Relaxed structures from a DFT study of Ir on Cu's site at the 1/2⟨110⟩ 60° dislocation in Cu (Fm-3m)

They can include metastable forms and reference structures, such as a clean host or a free molecule. Learned potentials proposed many of the starting structures, and made any amorphous part.

The defect in the dipole's cell (Cu629Ir), relaxed in PBEsol with the first 420 atoms held:
630
Lattice="38.3183 0 -0.6299 1.134 24.7042 0.6525 0 0 7.559" pbc="T T T"
Cu 37.302 9.267 -0.253
Cu 19.851 2.97 -0.183
Cu 34.447 11.239 -0.177
Cu 31.819 0.883 -0.057
Cu 24.316 2.868 -0.147
Cu 28.772 2.868 -0.083
Cu 25.798 4.902 -0.086
Cu 21.376 4.965 -0.121
Cu 16.905 5.121 -0.135
Cu 22.924 6.986 -0.073
Cu 27.272 6.958 -0.053
Cu 31.613 7.018 -0.056
Cu 18.603 7.118 -0.092
Cu 35.933 7.139 -0.117
Cu 33.022 9.123 -0.106
Cu 36.321 1.027 0.007
Cu 33.232 2.956 -0.027
Cu 37.722 3.107 0.033
Cu 30.205 4.933 -0.049
Cu 34.618 5.036 -0.019
Cu 1.882 7.311 0.271
Cu 34.638 21.572 0.59
Cu 36.044 23.65 0.636
Cu 2.519 1.179 0.718
Cu 0.779 5.183 0.729
Cu 37.773 19.651 0.664
Cu 39.147 21.733 0.676
Cu 3.948 3.23 0.837
Cu 36.519 17.538 0.844
Cu 7.054 1.239 0.867
Cu 38.01 13.446 0.908
Cu 16.083 1.089 0.986
Cu 11.574 1.232 0.953
Cu 8.514 3.272 1.002
Cu 5.376 5.264 1.049
Cu 36.582 11.314 0.997
Cu 35.155 15.408 1.004
Cu 22.087 2.905 1.091
Cu 26.544 2.857 1.143
Cu 17.604 3.058 1.067
Cu 13.071 3.241 1.051
Cu 19.151 5.034 1.129
Cu 14.624 5.216 1.125
Cu 9.965 5.306 1.124
Cu 38.073 7.225 1.056
Cu 35.164 9.186 1.094
Cu 33.741 13.292 1.095
Cu 29.57 0.842 1.157
Cu 34.068 0.947 1.237
Cu 31.001 2.902 1.207
Cu 23.59 4.921 1.154
Cu 28.002 4.907 1.194
Cu 32.408 4.977 1.225
Cu 20.756 7.04 1.176
Cu 25.098 6.959 1.198
Cu 29.444 6.98 1.209
Cu 33.777 7.071 1.185
Cu 16.478 7.215 1.163
Cu 8.213 7.37 1.197
Cu 12.332 7.409 1.169
Cu 30.876 9.075 1.191
Cu 13.807 9.441 1.219
Cu 9.595 9.493 1.25
Cu 32.311 11.181 1.15
Cu 35.471 3.026 1.258
Cu 36.843 5.107 1.274
Cu 5.38 9.435 1.33
Cu 6.79 11.538 1.327
Cu 15.279 11.455 1.26
Cu 11.032 11.574 1.276
Cu 8.23 13.638 1.325
Cu 12.496 13.624 1.302
Cu 9.696 15.72 1.333
Cu 6.839 17.767 1.347
Cu 3.883 19.775 1.335
Cu 2.234 23.81 1.326
Cu 4.005 7.338 1.35
Cu 2.533 11.462 1.442
Cu 3.964 13.57 1.393
Cu 1.111 15.571 1.445
Cu 5.401 15.675 1.358
Cu 2.503 17.683 1.365
Cu 11.186 17.778 1.36
Cu 8.288 19.837 1.367
Cu 12.703 19.811 1.406
Cu 5.296 21.849 1.355
Cu 9.753 21.882 1.421
Cu 6.732 23.905 1.412
Cu 1.119 9.351 1.524
Cu 14.21 21.822 1.469
Cu 15.713 23.815 1.548
Cu 11.227 23.913 1.505
Cu 0.26 1.11 1.93
Cu 35.528 19.575 1.856
Cu 36.899 21.653 1.904
Cu 33.785 23.576 1.852
Cu 38.3 23.733 1.927
Cu 1.669 3.186 1.986
Cu 38.663 17.619 2.031
Cu 4.785 1.219 2.052
Cu 9.318 1.248 2.18
Cu 13.827 1.177 2.232
Cu 6.231 3.251 2.2
Cu 3.078 5.236 2.17
Cu 38.716 11.397 2.162
Cu 37.29 15.494 2.156
Cu 34.39 17.446 2.242
Cu 19.851 2.97 2.336
Cu 15.343 3.156 2.32
Cu 10.794 3.279 2.294
Cu 37.302 9.267 2.267
Cu 34.447 11.239 2.343
Cu 35.876 13.363 2.262
Cu 24.316 2.868 2.373
Cu 28.772 2.868 2.437
Cu 25.798 4.902 2.434
Cu 21.376 4.965 2.399
Cu 16.905 5.121 2.384
Cu 7.662 5.286 2.365
Cu 12.299 5.29 2.387
Cu 22.924 6.986 2.447
Cu 18.603 7.118 2.427
Cu 35.933 7.139 2.403
Cu 14.389 7.326 2.424
Cu 10.282 7.41 2.438
Cu 33.022 9.123 2.414
Cu 31.819 0.883 2.463
Cu 36.321 1.027 2.526
Cu 33.232 2.956 2.492
Cu 30.205 4.933 2.47
Cu 34.618 5.036 2.501
Cu 27.272 6.958 2.466
Cu 31.613 7.018 2.463
Cu 6.117 7.343 2.503
Cu 15.915 9.339 2.473
Cu 7.49 9.461 2.54
Cu 11.7 9.499 2.49
Cu 13.156 11.537 2.525
Cu 37.722 3.107 2.552
Cu 4.665 11.505 2.634
Cu 8.911 11.566 2.556
Cu 6.098 13.609 2.611
Cu 10.362 13.648 2.569
Cu 7.548 15.706 2.6
Cu 11.843 15.705 2.593
Cu 4.669 17.732 2.61
Cu 13.359 17.744 2.632
Cu 9.011 17.784 2.611
Cu 1.675 19.72 2.579
Cu 6.086 19.815 2.609
Cu 10.493 19.836 2.647
Cu 3.066 21.799 2.589
Cu 7.524 21.876 2.647
Cu 4.482 23.87 2.623
Cu 3.256 9.406 2.669
Cu 1.828 13.517 2.715
Cu 3.254 15.63 2.651
Cu 11.98 21.866 2.709
Cu 8.982 23.918 2.724
Cu 1.882 7.311 2.79
Cu 13.468 23.881 2.791
Cu 34.638 21.572 3.11
Cu 2.519 1.179 3.238
Cu 0.779 5.183 3.249
Cu 37.773 19.651 3.183
Cu 39.147 21.733 3.195
Cu 36.044 23.65 3.156
Cu 7.054 1.239 3.387
Cu 3.948 3.23 3.357
Cu 38.01 13.446 3.427
Cu 36.519 17.538 3.364
Cu 16.083 1.089 3.505
Cu 11.574 1.232 3.472
Cu 8.514 3.272 3.521
Cu 36.582 11.314 3.517
Cu 35.155 15.408 3.524
Cu 22.087 2.905 3.61
Cu 17.604 3.058 3.587
Cu 13.071 3.241 3.571
Cu 19.151 5.034 3.649
Cu 14.624 5.216 3.644
Cu 5.376 5.264 3.569
Cu 9.965 5.306 3.644
Cu 38.073 7.225 3.576
Cu 35.164 9.186 3.614
Cu 33.741 13.292 3.615
Cu 29.57 0.842 3.676
Cu 26.544 2.857 3.662
Cu 31.001 2.902 3.727
Cu 23.59 4.921 3.674
Cu 28.002 4.907 3.713
Cu 32.408 4.977 3.744
Cu 20.756 7.04 3.696
Cu 25.098 6.959 3.718
Cu 29.444 6.98 3.729
Cu 33.777 7.071 3.705
Cu 16.478 7.215 3.683
Cu 8.213 7.37 3.717
Cu 12.332 7.409 3.689
Cu 30.876 9.075 3.711
Cu 13.807 9.441 3.739
Cu 32.311 11.181 3.669
Cu 34.068 0.947 3.757
Cu 35.471 3.026 3.777
Cu 36.843 5.107 3.793
Cu 5.38 9.435 3.849
Cu 9.595 9.493 3.769
Cu 6.79 11.538 3.847
Cu 15.279 11.455 3.779
Cu 11.032 11.574 3.796
Cu 8.23 13.638 3.844
Cu 12.496 13.624 3.822
Cu 2.234 23.81 3.846
Cu 4.005 7.338 3.87
Cu 3.964 13.57 3.913
Cu 5.401 15.675 3.878
Cu 9.696 15.72 3.853
Cu 2.503 17.683 3.885
Cu 6.839 17.767 3.866
Cu 11.186 17.778 3.88
Cu 3.883 19.775 3.854
Cu 8.288 19.837 3.887
Cu 12.703 19.811 3.925
Cu 5.296 21.849 3.875
Cu 9.753 21.882 3.941
Cu 6.732 23.905 3.932
Cu 1.119 9.351 4.043
Cu 2.533 11.462 3.961
Cu 1.111 15.571 3.965
Cu 14.21 21.822 3.989
Cu 11.227 23.913 4.024
Cu 15.713 23.815 4.068
Cu 0.26 1.11 4.449
Cu 35.528 19.575 4.376
Cu 36.899 21.653 4.424
Cu 33.785 23.576 4.372
Cu 38.3 23.733 4.447
Cu 1.669 3.186 4.505
Cu 38.663 17.619 4.55
Cu 4.785 1.219 4.571
Cu 9.318 1.248 4.7
Cu 6.231 3.251 4.719
Cu 3.078 5.236 4.69
Cu 38.716 11.397 4.681
Cu 37.29 15.494 4.676
Cu 13.827 1.177 4.751
Cu 15.343 3.156 4.84
Cu 10.794 3.279 4.814
Cu 37.302 9.267 4.786
Cu 35.876 13.363 4.781
Cu 34.39 17.446 4.762
Cu 24.316 2.868 4.892
Cu 19.851 2.97 4.856
Cu 21.376 4.965 4.919
Cu 16.905 5.121 4.904
Cu 7.662 5.286 4.885
Cu 12.299 5.29 4.907
Cu 18.603 7.118 4.947
Cu 35.933 7.139 4.922
Cu 14.389 7.326 4.943
Cu 33.022 9.123 4.934
Cu 34.447 11.239 4.862
Cu 31.819 0.883 4.982
Cu 36.321 1.027 5.046
Cu 28.772 2.868 4.956
Cu 33.232 2.956 5.012
Cu 25.798 4.902 4.953
Cu 30.205 4.933 4.99
Cu 34.618 5.036 5.02
Cu 22.924 6.986 4.966
Cu 27.272 6.958 4.986
Cu 31.613 7.018 4.983
Cu 6.117 7.343 5.022
Cu 10.282 7.41 4.958
Cu 15.915 9.339 4.992
Cu 11.7 9.499 5.01
Cu 13.156 11.537 5.045
Cu 37.722 3.107 5.072
Cu 7.49 9.461 5.06
Cu 8.911 11.566 5.076
Cu 6.098 13.609 5.131
Cu 10.362 13.648 5.089
Cu 7.548 15.706 5.12
Cu 11.843 15.705 5.113
Cu 4.669 17.732 5.129
Cu 9.011 17.784 5.13
Cu 1.675 19.72 5.099
Cu 6.086 19.815 5.129
Cu 3.066 21.799 5.109
Cu 4.482 23.87 5.142
Cu 3.256 9.406 5.188
Cu 4.665 11.505 5.153
Cu 1.828 13.517 5.234
Cu 3.254 15.63 5.17
Cu 13.359 17.744 5.151
Cu 10.493 19.836 5.167
Cu 7.524 21.876 5.167
Cu 11.98 21.866 5.229
Cu 8.982 23.918 5.244
Cu 1.882 7.311 5.31
Cu 13.468 23.881 5.311
Cu 34.638 21.571 5.63
Cu 37.773 19.651 5.703
Cu 39.147 21.733 5.715
Cu 36.044 23.65 5.675
Cu 2.519 1.179 5.758
Cu 0.779 5.183 5.768
Cu 7.054 1.239 5.907
Cu 3.948 3.23 5.877
Cu 38.01 13.446 5.947
Cu 36.519 17.538 5.883
Cu 16.083 1.089 6.025
Cu 11.574 1.232 5.992
Cu 8.514 3.272 6.041
Cu 36.582 11.314 6.036
Cu 35.155 15.408 6.043
Cu 22.087 2.905 6.13
Cu 17.604 3.058 6.107
Cu 13.071 3.241 6.09
Cu 5.376 5.264 6.088
Cu 38.073 7.225 6.096
Cu 35.164 9.186 6.133
Cu 33.741 13.292 6.134
Cu 29.57 0.842 6.196
Cu 26.544 2.857 6.182
Cu 31.001 2.902 6.247
Cu 23.59 4.921 6.194
Cu 28.002 4.907 6.233
Cu 19.151 5.034 6.168
Cu 14.624 5.216 6.164
Cu 9.965 5.306 6.164
Cu 20.756 7.04 6.215
Cu 25.098 6.959 6.237
Cu 29.444 6.98 6.249
Cu 33.777 7.071 6.224
Cu 16.478 7.215 6.202
Cu 8.213 7.37 6.236
Cu 12.332 7.409 6.209
Cu 30.876 9.075 6.231
Cu 32.311 11.181 6.189
Cu 34.068 0.947 6.277
Cu 35.471 3.026 6.297
Cu 32.408 4.977 6.264
Cu 36.843 5.107 6.313
Cu 13.807 9.441 6.258
Cu 9.595 9.493 6.289
Cu 15.279 11.455 6.299
Cu 11.032 11.574 6.316
Cu 12.496 13.624 6.342
Cu 4.005 7.338 6.389
Cu 5.38 9.435 6.369
Cu 6.79 11.538 6.367
Cu 3.964 13.57 6.433
Cu 8.23 13.638 6.364
Cu 5.401 15.675 6.397
Cu 9.696 15.72 6.373
Cu 2.503 17.683 6.404
Cu 6.839 17.767 6.386
Cu 11.186 17.778 6.4
Cu 3.883 19.775 6.374
Cu 8.288 19.837 6.406
Cu 12.703 19.811 6.445
Cu 5.296 21.849 6.395
Cu 2.234 23.81 6.365
Cu 2.533 11.462 6.481
Cu 1.111 15.571 6.484
Cu 14.21 21.822 6.509
Cu 9.753 21.882 6.461
Cu 6.732 23.905 6.452
Cu 11.227 23.913 6.544
Cu 1.119 9.351 6.563
Cu 15.713 23.815 6.588
Cu 35.528 19.575 6.895
Cu 36.899 21.653 6.944
Cu 33.785 23.576 6.892
Cu 0.26 1.11 6.969
Cu 1.669 3.186 7.025
Cu 38.3 23.733 6.966
Cu 4.785 1.219 7.091
Cu 38.663 17.619 7.07
Cu 9.318 1.248 7.22
Cu 6.231 3.251 7.239
Cu 3.078 5.236 7.209
Cu 38.716 11.397 7.201
Cu 37.29 15.494 7.196
Cu 13.827 1.177 7.271
Cu 10.794 3.279 7.334
Cu 35.876 13.363 7.301
Cu 34.39 17.446 7.281
Cu 15.343 3.156 7.359
Cu 7.662 5.286 7.405
Cu 12.299 5.29 7.426
Cu 6.117 7.343 7.542
Cu 14.389 7.326 7.463
Cu 10.282 7.41 7.478
Cu 15.915 9.339 7.512
Cu 11.7 9.499 7.53
Cu 7.49 9.461 7.58
Cu 13.156 11.537 7.565
Cu 8.911 11.566 7.595
Cu 10.362 13.648 7.61
Cu 7.548 15.706 7.64
Cu 11.843 15.705 7.633
Cu 4.669 17.732 7.649
Cu 1.675 19.72 7.619
Cu 6.086 19.815 7.648
Cu 3.066 21.799 7.628
Cu 3.256 9.406 7.708
Cu 4.665 11.505 7.673
Cu 6.098 13.609 7.651
Cu 3.254 15.63 7.69
Cu 13.359 17.744 7.671
Cu 9.011 17.784 7.651
Cu 10.493 19.836 7.686
Cu 7.524 21.876 7.688
Cu 11.98 21.866 7.75
Cu 4.482 23.87 7.662
Cu 1.828 13.517 7.754
Cu 8.982 23.918 7.763
Cu 13.468 23.881 7.83
Cu 18.337 0.992 -0.263
Cu 27.323 0.825 -0.155
Cu 22.831 0.853 -0.23
Cu 30.177 11.138 -0.064
Cu 31.609 13.243 -0.092
Cu 24.433 9.028 -0.036
Cu 28.73 9.038 -0.047
Cu 20.152 9.135 -0.046
Cu 25.912 11.087 -0.016
Cu 21.645 11.157 -0.005
Cu 23.116 13.184 0.031
Cu 27.361 13.174 -0.006
Cu 28.782 15.283 0.006
Cu 30.161 17.399 0.032
Cu 24.576 15.215 0.071
Cu 26.027 17.318 0.14
Cu 21.805 17.383 0.156
Cu 24.025 19.504 0.189
Cu 28.647 19.456 0.196
Cu 25.527 21.477 0.27
Cu 22.473 23.555 0.324
Cu 33.24 19.515 0.433
Cu 30.079 21.493 0.376
Cu 26.994 23.499 0.388
Cu 31.523 23.529 0.524
Cu 20.585 0.912 1.007
Cu 25.076 0.826 1.06
Cu 26.582 9.019 1.222
Cu 22.289 9.067 1.22
Cu 18.028 9.23 1.211
Cu 28.044 11.105 1.225
Cu 29.484 13.206 1.219
Cu 30.895 15.309 1.21
Cu 32.271 17.403 1.166
Cu 23.778 11.106 1.254
Cu 19.52 11.246 1.255
Cu 25.242 13.158 1.279
Cu 20.994 13.263 1.293
Cu 16.75 13.467 1.299
Cu 26.683 15.239 1.306
Cu 22.461 15.285 1.336
Cu 18.233 15.48 1.344
Cu 13.983 15.658 1.338
Cu 23.92 17.35 1.4
Cu 28.079 17.372 1.358
Cu 19.756 17.495 1.402
Cu 15.515 17.684 1.381
Cu 26.358 19.441 1.432
Cu 21.693 19.512 1.433
Cu 17.152 19.687 1.427
Cu 30.938 19.482 1.527
Cu 23.234 21.508 1.507
Cu 18.701 21.659 1.488
Cu 27.8 21.474 1.565
Cu 24.732 23.511 1.611
Cu 20.219 23.629 1.57
Cu 32.363 21.517 1.748
Cu 29.255 23.506 1.706
Cu 22.832 0.854 2.29
Cu 18.338 0.991 2.256
Cu 27.321 0.824 2.364
Cu 31.61 13.242 2.428
Cu 33.02 15.344 2.382
Cu 24.434 9.027 2.483
Cu 28.729 9.04 2.472
Cu 20.152 9.136 2.474
Cu 25.913 11.087 2.505
Cu 30.177 11.137 2.456
Cu 21.647 11.162 2.514
Cu 17.398 11.349 2.516
Cu 23.118 13.197 2.548
Cu 27.364 13.171 2.514
Cu 28.788 15.279 2.525
Cu 18.871 13.36 2.557
Cu 14.626 13.56 2.56
Cu 24.571 15.247 2.581
Cu 20.349 15.372 2.599
Cu 16.113 15.581 2.601
Cu 25.99 17.336 2.631
Cu 21.85 17.39 2.649
Cu 30.172 17.398 2.554
Cu 17.646 17.599 2.65
Cu 24.03 19.47 2.684
Cu 28.655 19.461 2.716
Cu 19.404 19.598 2.69
Cu 14.92 19.762 2.679
Cu 16.449 21.751 2.742
Cu 25.519 21.467 2.788
Cu 20.964 21.567 2.755
Cu 22.471 23.564 2.842
Cu 17.964 23.725 2.821
Cu 30.082 21.494 2.896
Cu 26.99 23.496 2.908
Cu 33.24 19.515 2.952
Cu 31.523 23.529 3.044
Cu 20.586 0.91 3.529
Cu 25.076 0.826 3.581
Cu 26.583 9.019 3.742
Cu 22.289 9.068 3.738
Cu 18.028 9.23 3.731
Cu 28.044 11.105 3.747
Cu 29.484 13.206 3.74
Cu 30.895 15.31 3.732
Cu 32.273 17.404 3.69
Cu 23.778 11.108 3.77
Cu 19.52 11.246 3.775
Cu 25.241 13.165 3.795
Cu 20.993 13.263 3.814
Cu 16.75 13.467 3.819
Cu 26.682 15.243 3.815
Cu 22.459 15.283 3.85
Cu 18.233 15.479 3.86
Cu 13.983 15.658 3.857
Cu 23.919 17.348 3.887
Cu 28.076 17.373 3.859
Cu 19.756 17.492 3.903
Cu 15.515 17.684 3.904
Cu 26.361 19.443 3.947
Cu 21.697 19.51 3.943
Cu 17.151 19.687 3.947
Cu 30.938 19.482 4.048
Cu 23.232 21.518 4.014
Cu 18.701 21.658 4.01
Cu 27.802 21.475 4.085
Cu 24.732 23.512 4.129
Cu 20.219 23.628 4.092
Cu 29.256 23.506 4.226
Cu 32.363 21.517 4.268
Cu 22.831 0.853 4.808
Cu 18.337 0.993 4.775
Cu 27.323 0.825 4.884
Cu 31.609 13.243 4.948
Cu 33.02 15.343 4.902
Cu 24.434 9.028 5.001
Cu 28.73 9.038 4.992
Cu 20.152 9.135 4.993
Cu 25.912 11.089 5.022
Cu 30.177 11.137 4.976
Cu 21.646 11.158 5.034
Cu 17.397 11.347 5.036
Cu 27.362 13.175 5.034
Cu 28.782 15.284 5.046
Cu 23.115 13.186 5.066
Cu 18.868 13.356 5.076
Cu 14.625 13.56 5.08
Cu 24.573 15.228 5.093
Cu 20.338 15.361 5.116
Cu 16.114 15.581 5.12
Cu 26.025 17.321 5.121
Cu 21.804 17.378 5.144
Cu 30.16 17.4 5.074
Cu 17.656 17.599 5.169
Cu 24.028 19.515 5.175
Cu 28.648 19.458 5.237
Cu 19.411 19.593 5.21
Cu 14.92 19.762 5.199
Cu 25.531 21.479 5.305
Cu 20.967 21.558 5.278
Cu 16.45 21.75 5.261
Cu 17.964 23.724 5.34
Cu 30.079 21.493 5.416
Cu 26.996 23.499 5.428
Cu 22.472 23.556 5.364
Cu 33.24 19.515 5.473
Cu 31.523 23.529 5.564
Cu 20.586 0.909 6.048
Cu 25.076 0.827 6.1
Cu 30.894 15.309 6.25
Cu 32.269 17.403 6.207
Cu 26.582 9.02 6.261
Cu 22.289 9.066 6.258
Cu 18.027 9.228 6.251
Cu 23.777 11.103 6.291
Cu 28.044 11.104 6.266
Cu 19.518 11.242 6.294
Cu 25.241 13.156 6.314
Cu 29.483 13.207 6.259
Cu 20.991 13.258 6.333
Cu 16.75 13.467 6.338
Cu 26.679 15.242 6.339
Cu 22.448 15.267 6.373
Cu 18.231 15.479 6.382
Cu 13.984 15.658 6.377
Ir 23.917 17.363 6.423
Cu 28.066 17.374 6.389
Cu 19.759 17.49 6.431
Cu 15.518 17.684 6.422
Cu 26.332 19.421 6.469
Cu 21.727 19.491 6.465
Cu 17.151 19.687 6.467
Cu 23.239 21.509 6.541
Cu 18.702 21.656 6.528
Cu 30.935 19.482 6.567
Cu 27.791 21.464 6.604
Cu 24.734 23.513 6.649
Cu 20.218 23.63 6.61
Cu 29.253 23.502 6.745
Cu 32.362 21.517 6.787
Cu 33.021 15.343 7.421
Cu 17.398 11.348 7.556
Cu 18.869 13.358 7.596
Cu 14.626 13.56 7.599
Cu 20.34 15.364 7.641
Cu 16.114 15.581 7.641
Cu 17.656 17.599 7.689
Cu 19.411 19.593 7.727
Cu 14.92 19.762 7.719
Cu 20.967 21.56 7.79
Cu 16.45 21.75 7.781
Cu 17.964 23.725 7.86
